Relaxed surfaces of IrFe3Ba2As4 (C222)

Miller indices refer to the conventional cell with roughly a = 5.7 Å, b = 12.8 Å, c = 5.7 Å. A slab's termination, or an adsorbate's site, needn't be the most stable one. Unless it was free, the lattice is the bulk crystal's, which may come from another functional.

A (010) slab (8 As, 4 Ba, 6 Fe and 2 Ir atoms, net moment 5.1 μB), relaxed in r2SCAN:
20
Lattice="5.686 0 0 0 5.623 0 0 0 29.0237" pbc="T T F"
Ba 4.216 4.286 8.314
As 4.213 1.466 9.724
As 1.368 4.216 9.821
Fe 5.681 0.155 11.193
Fe 0.011 2.712 11.187
Fe 2.824 2.828 11.203
Ir 2.882 5.62 11.234
As 1.451 1.451 12.64
As 4.342 4.178 12.565
Ba 4.285 1.361 14.52
Ba 1.442 4.262 14.503
As 4.294 4.172 16.384
As 1.499 1.445 16.459
Ir 0.039 0.003 17.79
Fe 5.667 2.795 17.82
Fe 2.854 2.911 17.836
Fe 2.838 5.468 17.831
As 4.211 1.407 19.203
As 1.37 4.157 19.3
Ba 1.373 1.337 20.71

A (010) slab (8 As, 4 Ba, 6 Fe and 2 Ir atoms, net moment 5.2 μB), relaxed in r2SCAN with the first 8 atoms held:
20
Lattice="5.686 0 0 0 5.623 0 0 0 27.1171" pbc="T T F"
Ir 0 0 11.206
Fe 2.843 0 11.206
Fe 0 2.811 11.206
Fe 2.843 2.811 11.206
As 4.246 1.451 12.605
As 1.44 4.172 12.605
Ba 1.422 1.359 14.512
Ba 4.265 4.264 14.512
Ba 4.265 1.376 8.259
Ba 1.421 4.247 8.259
As 1.434 1.453 9.773
As 4.253 4.17 9.773
As 4.304 1.454 16.42
As 1.382 4.169 16.42
Ir 2.843 0 17.736
Fe 0 0 17.799
Fe 0 2.811 17.797
Fe 2.843 2.811 17.764
As 1.422 1.423 19.109
As 4.264 4.2 19.109
